Relaxed structures: LaRhSi2

Films of LaRhSi2 were cut with (010) or (100) faces. Each has the bulk's composition, and bare surfaces. Indices refer to the conventional cell of the ordered crystal (P21/m). The in-plane lattice was held at the bulk's, and all atoms relaxed.

LaRhSi2 (P21/m), relaxed in PBEsol:
{"group": "P2_1/m", "cell": {"a": 4.49, "b": 4.098, "c": 8.279, "beta": 101.54}, "sites": [["La", "2e", 0.0798, 0.75, 0.1957], ["Rh", "2e", 0.3762, 0.75, 0.6115], ["Si", "2e", 0.1688, 0.25, 0.4867], ["Si", "2e", 0.4633, 0.75, 0.912]]}

The (010) surface of LaRhSi2 (P21/m), 8.2 Å film, relaxed in r2SCAN:
16
Lattice="8.3764 0.0046 0 -0.9067 4.4273 0 0 0 19.148" pbc="T T F"
La 1.539 0.504 6.427
Si 3.606 3.954 6.449
Si 7.218 2.163 6.514
Rh 4.813 1.898 6.683
Rh 2.52 2.961 8.333
Si 0.161 2.408 8.478
Si 3.946 1.021 8.639
La 5.847 4.083 8.584
Si 3.524 3.411 10.509
La 1.623 0.348 10.564
Si 7.308 2.024 10.67
Rh 4.949 1.471 10.815
Rh 2.657 2.534 12.465
Si 0.252 2.269 12.634
Si 3.864 0.478 12.699
La 5.93 3.928 12.721

The (010) surface of LaRhSi2 (P21/m), 8.2 Å film, relaxed in PBEsol:
16
Lattice="8.2787 0.0004 0 -0.8983 4.3995 0 0 0 19.148" pbc="T T F"
Si 3.586 3.941 6.444
La 1.529 0.49 6.477
Si 7.119 2.133 6.528
Rh 4.746 1.892 6.684
Rh 2.488 2.95 8.326
Si 0.157 2.382 8.492
La 5.777 4.052 8.605
Si 3.898 1.015 8.653
La 1.604 0.348 10.543
Si 3.483 3.385 10.495
Si 7.224 2.018 10.656
Rh 4.892 1.45 10.822
Rh 2.635 2.508 12.464
Si 0.262 2.267 12.62
Si 3.794 0.459 12.704
La 5.851 3.909 12.671

The (100) surface of LaRhSi2 (P21/m), 8.8 Å film, relaxed in r2SCAN:
16
Lattice="4.1279 0 0 0 8.3764 0 0 0 21.0953" pbc="T T F"
La 3.096 1.921 6.694
Si 1.032 4.3 6.924
Rh 3.096 4.794 7.934
Si 3.096 7.229 8.159
Si 1.032 0.267 8.363
Rh 1.032 2.727 8.858
Si 3.096 3.521 9.834
La 1.032 5.922 10.192
La 3.096 0.636 10.903
Si 1.032 3.037 11.261
Rh 3.096 3.831 12.237
Si 3.096 6.291 12.733
Si 1.032 7.705 12.937
Rh 1.032 1.764 13.161
Si 3.096 2.259 14.171
La 1.032 4.637 14.401

The (100) surface of LaRhSi2 (P21/m), 8.8 Å film, relaxed in PBEsol:
16
Lattice="4.0984 0 0 0 8.2787 0 0 0 21.0953" pbc="T T F"
La 3.074 1.885 6.736
Si 1.025 4.264 6.925
Rh 3.074 4.744 7.942
Si 3.074 7.147 8.194
Si 1.025 0.27 8.39
Rh 1.025 2.702 8.854
Si 3.074 3.487 9.843
La 1.025 5.848 10.213
La 3.074 0.633 10.882
Si 1.025 2.994 11.252
Rh 3.074 3.779 12.241
Si 3.074 6.212 12.705
Si 1.025 7.613 12.902
Rh 1.025 1.738 13.153
Si 3.074 2.217 14.17
La 1.025 4.597 14.359
